Relaxed surfaces of Ti5MnSb3 (P63/mcm)

Miller indices refer to the conventional cell with roughly a = 8.1 Å, c = 5.5 Å. A slab's termination, or an adsorbate's site, needn't be the most stable one. Unless it was free, the lattice is the bulk crystal's, which may come from another functional.

A (10-10) slab (4 Mn, 12 Sb and 20 Ti atoms, net moment 1.1 μB), relaxed in r2SCAN with the first 12 atoms held:
36
Lattice="5.4975 0 0 0 8.1997 0 0 0 27.1948" pbc="T T F"
Ti 4.123 2.981 11.984
Ti 1.374 5.218 11.984
Ti 0 0 12.414
Ti 2.749 0 12.414
Sb 1.374 2.543 12.744
Sb 4.123 5.657 12.744
Sb 4.123 1.557 14.451
Sb 1.374 6.643 14.451
Ti 0 4.1 14.781
Ti 2.749 4.1 14.781
Ti 1.374 1.119 15.211
Ti 4.123 7.081 15.211
Sb 1.374 2.393 7.185
Sb 4.123 5.807 7.185
Ti 0 0 7.859
Ti 2.749 0 7.859
Ti 4.123 2.988 7.943
Ti 1.374 5.212 7.943
Mn 0 4.1 9.877
Mn 2.749 4.1 9.877
Ti 1.374 1.841 10.041
Ti 4.123 6.359 10.041
Sb 4.123 1.055 10.059
Sb 1.374 7.145 10.059
Sb 1.374 3.045 17.135
Sb 4.123 5.155 17.135
Ti 4.123 2.259 17.154
Ti 1.374 5.941 17.154
Mn 0 0 17.318
Mn 2.749 0 17.318
Ti 1.374 1.112 19.251
Ti 0 4.1 19.336
Ti 2.749 4.1 19.336
Ti 4.123 7.087 19.251
Sb 4.123 1.707 20.01
Sb 1.374 6.493 20.01

A (11-20) slab (6 Mn, 18 Sb and 30 Ti atoms, net moment 0.4 μB), relaxed in r2SCAN with the first 20 atoms held:
54
Lattice="5.4975 0 0 0 14.2023 0 0 0 27.3741" pbc="T T F"
Ti 4.123 7.101 11.45
Ti 1.374 0 11.824
Sb 4.123 4.404 12.13
Sb 4.123 9.798 12.13
Ti 1.374 5.164 12.568
Ti 1.374 9.039 12.568
Sb 4.123 0 12.701
Ti 0 2.367 13.687
Ti 2.749 2.367 13.687
Mn 0 7.101 13.687
Mn 2.749 7.101 13.687
Ti 0 11.835 13.687
Ti 2.749 11.835 13.687
Sb 1.374 0 14.673
Ti 4.123 5.164 14.806
Ti 4.123 9.039 14.806
Sb 1.374 4.404 15.244
Sb 1.374 9.798 15.244
Ti 4.123 0 15.55
Ti 1.374 7.101 15.924
Ti 4.123 0 7.901
Sb 4.123 2.883 7.894
Sb 4.123 11.319 7.894
Ti 1.374 1.769 8.557
Sb 4.123 7.101 8.555
Ti 1.374 12.434 8.557
Ti 2.788 4.719 9.632
Ti 5.458 4.719 9.632
Ti 2.788 9.483 9.632
Ti 5.458 9.483 9.632
Mn 0.03 0 9.73
Mn 2.718 0 9.73
Sb 1.374 7.101 10.429
Ti 4.123 1.944 10.627
Ti 4.123 12.258 10.627
Sb 1.374 2.719 11.14
Sb 1.374 11.484 11.14
Sb 4.123 2.719 16.234
Sb 4.123 11.484 16.234
Ti 1.374 1.944 16.747
Ti 1.374 12.258 16.747
Sb 4.123 7.101 16.945
Mn 2.779 0 17.644
Mn 5.467 0 17.644
Ti 0.039 4.719 17.742
Ti 2.709 4.719 17.742
Ti 0.039 9.483 17.742
Ti 2.709 9.483 17.742
Ti 4.123 1.769 18.817
Sb 1.374 7.101 18.819
Ti 4.123 12.434 18.817
Ti 1.374 0 19.473
Sb 1.374 2.883 19.48
Sb 1.374 11.319 19.48

A (21-30) slab (8 Mn, 24 Sb and 40 Ti atoms, net moment 0.6 μB), relaxed in r2SCAN with the first 32 atoms held:
72
Lattice="5.4975 0 0 0 21.6944 0 0 0 27.1457" pbc="T T F"
Ti 0 6.198 11.336
Ti 2.749 6.198 11.336
Ti 1.374 21.13 11.499
Sb 1.374 13.142 11.585
Ti 1.374 15.919 11.744
Sb 1.374 8.709 11.857
Mn 0 1.55 12.231
Mn 2.749 1.55 12.231
Sb 4.123 16.084 12.605
Ti 4.123 8.875 12.718
Sb 4.123 11.652 12.876
Ti 4.123 3.664 12.963
Ti 0 18.595 13.126
Ti 2.749 18.595 13.126
Sb 1.374 4.492 13.25
Ti 1.374 10.989 13.45
Ti 4.123 21.553 13.695
Sb 4.123 6.355 13.896
Ti 0 13.946 14.02
Ti 2.749 13.946 14.02
Ti 1.374 7.184 14.183
Sb 1.374 20.89 14.269
Ti 1.374 1.972 14.428
Sb 1.374 16.457 14.541
Mn 0 9.298 14.915
Mn 2.749 9.298 14.915
Sb 4.123 2.138 15.289
Ti 4.123 16.623 15.402
Ti 4.123 11.412 15.647
Sb 4.123 19.4 15.56
Ti 0 4.649 15.81
Ti 2.749 4.649 15.81
Sb 4.123 18.105 7.309
Ti 4.123 15.257 7.866
Ti 1.374 16.976 8.275
Sb 4.123 12.389 8.445
Ti 1.374 13.467 8.848
Ti 2.761 20.08 8.83
Ti 5.485 20.08 8.83
Sb 1.374 0.843 8.979
Mn 0.029 15.429 9.687
Mn 2.72 15.429 9.687
Sb 4.123 8.325 9.878
Ti 4.123 1.15 10.054
Sb 4.123 4.023 10.101
Ti 4.123 17.562 10.149
Ti 2.784 10.862 10.489
Ti 5.463 10.862 10.489
Sb 1.374 18.432 10.626
Ti 1.374 3.164 10.731
Ti 4.123 13.767 10.994
Sb 4.123 20.294 11.255
Sb 1.374 12.248 15.891
Ti 1.374 18.775 16.152
Ti 4.123 7.683 16.414
Sb 4.123 14.11 16.52
Ti 0.035 21.679 16.657
Ti 2.714 21.679 16.657
Sb 1.374 6.824 17.045
Ti 1.374 14.979 16.997
Ti 1.374 9.697 17.091
Sb 1.374 2.522 17.268
Mn 2.778 17.113 17.458
Mn 5.468 17.113 17.458
Sb 4.123 10.005 18.167
Ti 0.012 12.462 18.315
Ti 2.736 12.462 18.315
Ti 4.123 19.074 18.297
Sb 1.374 20.152 18.701
Ti 4.123 15.565 18.871
Ti 1.374 17.285 19.28
Sb 1.374 14.436 19.836

A (0001) slab (8 Mn, 24 Sb and 40 Ti atoms, net moment 2.8 μB), relaxed in r2SCAN:
72
Lattice="8.1997 0 0 0 14.2023 0 0 0 25.695" pbc="T T F"
Mn 7.764 0 7.32
Ti 8.122 4.578 7.491
Ti 8.122 9.624 7.491
Sb 0.785 7.101 8.35
Sb 1.804 2.875 8.477
Sb 5.578 4.368 8.461
Sb 5.578 9.835 8.461
Sb 1.804 11.327 8.477
Sb 5.247 0 8.622
Ti 7.285 2.124 8.83
Ti 7.285 12.078 8.83
Ti 1.88 0 8.978
Ti 3.085 5.508 9.037
Ti 5.96 7.101 9.022
Ti 3.085 8.694 9.037
Mn 7.995 0 10.056
Ti 4.129 2.393 10.081
Ti 0.015 4.756 10.11
Ti 0.015 9.447 10.11
Ti 4.129 11.81 10.081
Mn 4.052 7.101 10.477
Ti 1.176 1.94 11.247
Ti 1.176 12.263 11.247
Ti 1.779 7.101 11.278
Ti 5.233 5.133 11.358
Ti 5.233 9.069 11.358
Sb 3.13 0 11.497
Ti 5.911 0 11.474
Sb 6.684 2.682 11.505
Sb 7.2 7.101 11.494
Sb 6.684 11.521 11.505
Sb 2.545 4.421 11.55
Sb 2.545 9.782 11.55
Mn 0.028 0 12.687
Ti 4.122 2.372 12.822
Ti 4.122 11.83 12.822
Ti 8.178 4.729 12.873
Ti 8.178 9.473 12.873
Mn 4.072 7.101 13.008
Sb 1.555 2.68 14.145
Sb 1.555 11.522 14.145
Sb 5.1 0 14.202
Sb 5.616 4.42 14.19
Sb 0.97 7.101 14.198
Ti 6.388 7.101 14.221
Sb 5.616 9.783 14.19
Ti 7.067 1.968 14.337
Ti 7.067 12.234 14.337
Ti 2.32 0 14.417
Ti 2.924 5.162 14.448
Ti 2.924 9.041 14.448
Mn 0.048 0 15.218
Ti 4.085 2.346 15.585
Ti 8.17 4.709 15.614
Mn 4.304 7.101 15.639
Ti 8.17 9.494 15.614
Ti 4.085 11.857 15.585
Ti 6.339 0 16.673
Ti 1.015 1.593 16.658
Ti 2.22 7.101 16.717
Ti 1.015 12.609 16.658
Ti 5.015 4.977 16.865
Ti 5.015 9.225 16.865
Sb 7.053 7.101 17.073
Sb 6.721 2.733 17.234
Sb 2.296 4.226 17.218
Sb 2.296 9.976 17.218
Sb 6.721 11.469 17.234
Sb 3.315 0 17.345
Ti 4.178 2.523 18.204
Ti 4.178 11.679 18.204
Mn 4.535 7.101 18.375
